Relaxed structures: P4/mmm FePt(001) on Fm-3m Cu(110)

6 cells of FePt(001) on 5 of Cu(110), with [120] along [1-11]; the film is strained by +3.5% and −2.5% in the plane and −0.6% along its normal. The learned potential PET-MAD placed the film on the substrate, for up to three pairs of terminations. DFT then relaxed up to 6 Å on each side of the interface, with the rest of the substrate held and the rest of the film rigid, and the same atoms of each slab alone.

The interface (50 Cu, 24 Fe and 24 Pt atoms), relaxed in r2SCAN+rVV10:
98
Lattice="-5.0479 3.5694 0 -2.5239 -7.1388 0 0 0 40.32" pbc="T T F"
Cu -3.782 -5.356 7.251
Cu -6.306 -1.787 7.251
Cu -3.782 -1.787 7.251
Cu -1.258 -1.787 7.251
Cu -3.782 1.783 7.251
Cu -7.568 -3.571 8.387
Cu -5.044 -3.571 8.387
Cu -2.52 -3.571 8.387
Cu -5.044 -0.002 8.387
Cu -2.52 -0.002 8.387
Cu -3.781 -5.354 9.684
Cu -6.305 -1.784 9.684
Cu -3.781 -1.784 9.684
Cu -1.257 -1.784 9.684
Cu -3.781 1.785 9.684
Cu -5.047 -3.57 10.919
Cu -2.523 -3.57 10.919
Cu -5.046 0 10.919
Cu -2.523 0 10.919
Cu -5.046 3.569 10.919
Cu -3.786 -5.354 12.157
Cu -6.31 -1.785 12.157
Cu -3.786 -1.785 12.157
Cu -1.262 -1.785 12.157
Cu -3.786 1.785 12.157
Cu -2.481 -3.569 13.44
Cu -5.054 -3.543 13.369
Cu -2.532 -0.029 13.394
Cu -0.074 0 13.423
Cu -5.018 0.005 13.531
Cu -3.878 -5.236 14.648
Cu -6.33 -1.834 14.584
Cu -3.784 1.938 14.588
Cu -3.769 -1.945 14.676
Cu -1.277 -1.905 14.955
Cu -2.696 0.03 15.757
Cu -2.649 -6.857 15.928
Cu -5.09 -0.545 16.176
Cu -2.477 -4.114 16.286
Cu -5.233 -3.221 16.355
Cu -4.556 1.669 16.724
Cu -3.119 -1.955 17.046
Cu -4.431 -5.372 17.133
Cu -1.235 -0.607 17.85
Cu -1.203 -2.989 18.218
Cu -3.422 0.199 18.208
Cu -2.341 -5.791 18.313
Cu -5.078 -1.559 18.423
Cu -6.234 -4.419 18.588
Cu -3.727 -3.655 18.664
Fe -4.465 -5.634 20.038
Fe -2.901 -1.672 20.003
Fe -1.803 -4.281 20.229
Fe -0.601 -0.639 20.191
Fe -4.591 0.553 20.206
Fe -5.667 -2.905 20.314
Pt -3.763 -3.61 21.862
Pt -2.544 -5.997 22.013
Pt -1.269 -2.416 22.041
Pt -2.534 -0.047 21.988
Pt -3.768 2.334 21.977
Pt -5.018 -1.222 22.074
Fe -4.403 -5.372 23.834
Fe -5.671 -3.033 23.845
Fe -1.905 -4.216 23.852
Fe -3.16 -1.852 23.854
Fe -0.637 -0.626 23.853
Fe -4.383 0.567 23.868
Pt -2.52 -5.992 25.697
Pt -3.782 -3.612 25.697
Pt -1.258 -2.422 25.697
Pt -5.043 -1.232 25.697
Pt -2.519 -0.043 25.697
Pt -3.782 2.337 25.697
Fe -4.412 -5.397 27.541
Fe -1.889 -4.207 27.541
Fe -5.674 -3.017 27.541
Fe -3.151 -1.827 27.541
Fe -0.627 -0.638 27.541
Fe -4.412 0.552 27.541
Pt -2.52 -5.992 29.386
Pt -3.782 -3.612 29.386
Pt -1.258 -2.422 29.386
Pt -5.043 -1.232 29.386
Pt -2.519 -0.043 29.386
Pt -3.782 2.337 29.386
Fe -4.412 -5.397 31.23
Fe -1.889 -4.207 31.23
Fe -5.674 -3.017 31.23
Fe -3.151 -1.827 31.23
Fe -0.627 -0.638 31.23
Fe -4.412 0.552 31.23
Pt -2.52 -5.992 33.074
Pt -3.782 -3.612 33.074
Pt -1.258 -2.422 33.074
Pt -5.043 -1.232 33.074
Pt -2.519 -0.043 33.074
Pt -3.782 2.337 33.074

The strained slab of P4/mmm FePt(001) alone (24 Fe and 24 Pt atoms), relaxed in r2SCAN+rVV10:
48
Lattice="-5.0479 3.5694 0 -2.5239 -7.1388 0 0 0 25.92" pbc="T T F"
Fe -1.983 -4.271 6.519
Fe -5.733 -2.866 6.519
Fe -0.637 -0.395 6.541
Fe -4.593 0.342 6.539
Fe -4.319 -5.231 6.56
Fe -3.395 -1.938 6.562
Pt -1.343 -2.384 8.224
Pt -2.604 -0.013 8.183
Pt -3.859 2.36 8.196
Pt -2.594 -5.954 8.415
Pt -5.134 -1.211 8.441
Pt -3.864 -3.582 8.462
Fe -4.559 -5.434 10.185
Fe -1.946 -4.133 10.215
Fe -5.794 -3.045 10.211
Fe -3.167 -1.73 10.189
Fe -0.724 -0.645 10.166
Fe -4.469 0.635 10.167
Pt -2.602 -5.962 12.038
Pt -3.864 -3.582 12.038
Pt -1.34 -2.392 12.038
Pt -5.126 -1.202 12.038
Pt -2.602 -0.013 12.038
Pt -3.864 2.367 12.038
Fe -4.495 -5.367 13.882
Fe -1.971 -4.177 13.882
Fe -5.757 -2.987 13.882
Fe -3.233 -1.797 13.882
Fe -0.709 -0.608 13.882
Fe -4.495 0.582 13.882
Pt -2.602 -5.962 15.726
Pt -3.864 -3.582 15.726
Pt -1.34 -2.392 15.726
Pt -5.126 -1.202 15.726
Pt -2.602 -0.013 15.726
Pt -3.864 2.367 15.726
Fe -4.495 -5.367 17.57
Fe -1.971 -4.177 17.57
Fe -5.757 -2.987 17.57
Fe -3.233 -1.797 17.57
Fe -0.709 -0.608 17.57
Fe -4.495 0.582 17.57
Pt -2.602 -5.962 19.415
Pt -3.864 -3.582 19.415
Pt -1.34 -2.392 19.415
Pt -5.126 -1.202 19.415
Pt -2.602 -0.013 19.415
Pt -3.864 2.367 19.415

The interface (50 Cu, 24 Fe and 24 Pt atoms), relaxed in r2SCAN+rVV10:
98
Lattice="-5.0479 3.5694 0 -2.5239 -7.1388 0 0 0 40.32" pbc="T T F"
Cu -3.782 -5.356 7.117
Cu -6.306 -1.787 7.117
Cu -3.782 -1.787 7.117
Cu -1.258 -1.787 7.117
Cu -3.782 1.783 7.117
Cu -7.568 -3.571 8.252
Cu -5.044 -3.571 8.252
Cu -2.52 -3.571 8.252
Cu -5.044 -0.002 8.252
Cu -2.52 -0.002 8.252
Cu -3.781 -5.354 9.549
Cu -6.305 -1.784 9.549
Cu -3.781 -1.784 9.549
Cu -1.257 -1.784 9.549
Cu -3.781 1.785 9.549
Cu -5.047 -3.57 10.784
Cu -2.523 -3.57 10.784
Cu -5.046 0 10.784
Cu -2.523 0 10.784
Cu -5.046 3.569 10.784
Cu -3.786 -5.354 12.023
Cu -6.31 -1.785 12.023
Cu -3.786 -1.785 12.023
Cu -1.262 -1.785 12.023
Cu -3.786 1.785 12.023
Cu -2.53 -7.13 13.298
Cu -5.046 -3.578 13.299
Cu -2.519 -3.583 13.284
Cu -5.05 0 13.283
Cu -2.533 0.014 13.284
Cu -3.781 -1.798 14.525
Cu -1.275 -1.772 14.522
Cu -3.791 -5.353 14.565
Cu -6.302 -1.812 14.56
Cu -3.802 1.813 14.562
Cu -5.051 -0.001 15.749
Cu -2.544 -7.123 15.848
Cu -5.038 -3.581 15.848
Cu -2.519 -3.606 15.78
Cu -2.539 0.037 15.781
Cu -3.785 -1.788 17.006
Cu -1.276 -1.785 16.992
Cu -6.353 -1.849 17.13
Cu -3.751 1.854 17.128
Cu -3.788 -5.35 17.194
Cu -5.045 0.003 18.127
Cu -2.432 -3.524 18.215
Cu -2.619 -0.028 18.21
Cu -4.965 -3.348 18.424
Cu -0.116 -0.242 18.413
Pt -3.275 2.213 20.138
Pt -6.894 -2.338 20.202
Pt -4.375 -1.241 20.186
Pt -5.802 1.125 20.209
Pt -3.273 -3.663 20.473
Pt -1.849 -0.03 20.489
Fe -5.2 -3.029 22.04
Fe -3.896 0.522 22.05
Fe -4.947 2.907 22.035
Fe -3.813 -5.412 22.127
Fe -2.578 -1.846 22.086
Fe -6.26 -0.632 22.059
Pt -5.709 -4.825 23.918
Pt -3.19 -3.625 23.903
Pt -6.973 -2.434 23.919
Pt -4.449 -1.252 23.918
Pt -1.922 -0.064 23.893
Pt -5.712 1.138 23.915
Fe -3.818 -5.413 25.754
Fe -5.08 -3.033 25.754
Fe -2.556 -1.844 25.754
Fe -6.342 -0.654 25.754
Fe -3.818 0.536 25.754
Fe -5.08 2.916 25.754
Pt -5.711 -4.818 27.598
Pt -3.187 -3.628 27.598
Pt -6.973 -2.438 27.598
Pt -4.449 -1.249 27.598
Pt -1.925 -0.059 27.598
Pt -5.711 1.131 27.598
Fe -3.818 -5.413 29.443
Fe -5.08 -3.033 29.443
Fe -2.556 -1.844 29.443
Fe -6.342 -0.654 29.443
Fe -3.818 0.536 29.443
Fe -5.08 2.916 29.443
Pt -5.711 -4.818 31.287
Pt -3.187 -3.628 31.287
Pt -6.973 -2.438 31.287
Pt -4.449 -1.249 31.287
Pt -1.925 -0.059 31.287
Pt -5.711 1.131 31.287
Fe -3.818 -5.413 33.131
Fe -5.08 -3.033 33.131
Fe -2.556 -1.844 33.131
Fe -6.342 -0.654 33.131
Fe -3.818 0.536 33.131
Fe -5.08 2.916 33.131

The strained slab of P4/mmm FePt(001) alone (24 Fe and 24 Pt atoms), relaxed in r2SCAN+rVV10:
48
Lattice="-5.0479 3.5694 0 -2.5239 -7.1388 0 0 0 25.92" pbc="T T F"
Pt -5.716 -4.813 6.574
Pt -3.192 -3.623 6.574
Pt -6.978 -2.433 6.574
Pt -4.454 -1.243 6.574
Pt -1.93 -0.054 6.574
Pt -5.716 1.136 6.574
Fe -3.823 -5.408 8.323
Fe -5.085 -3.028 8.323
Fe -2.561 -1.838 8.323
Fe -6.347 -0.649 8.323
Fe -3.822 0.541 8.323
Fe -5.085 2.921 8.323
Pt -5.715 -4.813 10.204
Pt -3.191 -3.623 10.204
Pt -6.977 -2.433 10.204
Pt -4.453 -1.244 10.204
Pt -1.929 -0.054 10.204
Pt -5.715 1.136 10.204
Fe -3.822 -5.408 12.038
Fe -5.084 -3.028 12.038
Fe -2.561 -1.839 12.038
Fe -6.346 -0.649 12.038
Fe -3.822 0.541 12.038
Fe -5.084 2.921 12.038
Pt -5.715 -4.813 13.882
Pt -3.192 -3.623 13.882
Pt -6.977 -2.433 13.882
Pt -4.453 -1.244 13.882
Pt -1.929 -0.054 13.882
Pt -5.715 1.136 13.882
Fe -3.822 -5.408 15.726
Fe -5.084 -3.028 15.726
Fe -2.561 -1.839 15.726
Fe -6.346 -0.649 15.726
Fe -3.822 0.541 15.726
Fe -5.084 2.921 15.726
Pt -5.715 -4.813 17.57
Pt -3.192 -3.623 17.57
Pt -6.977 -2.433 17.57
Pt -4.453 -1.244 17.57
Pt -1.929 -0.054 17.57
Pt -5.715 1.136 17.57
Fe -3.822 -5.408 19.415
Fe -5.084 -3.028 19.415
Fe -2.561 -1.839 19.415
Fe -6.346 -0.649 19.415
Fe -3.822 0.541 19.415
Fe -5.084 2.921 19.415
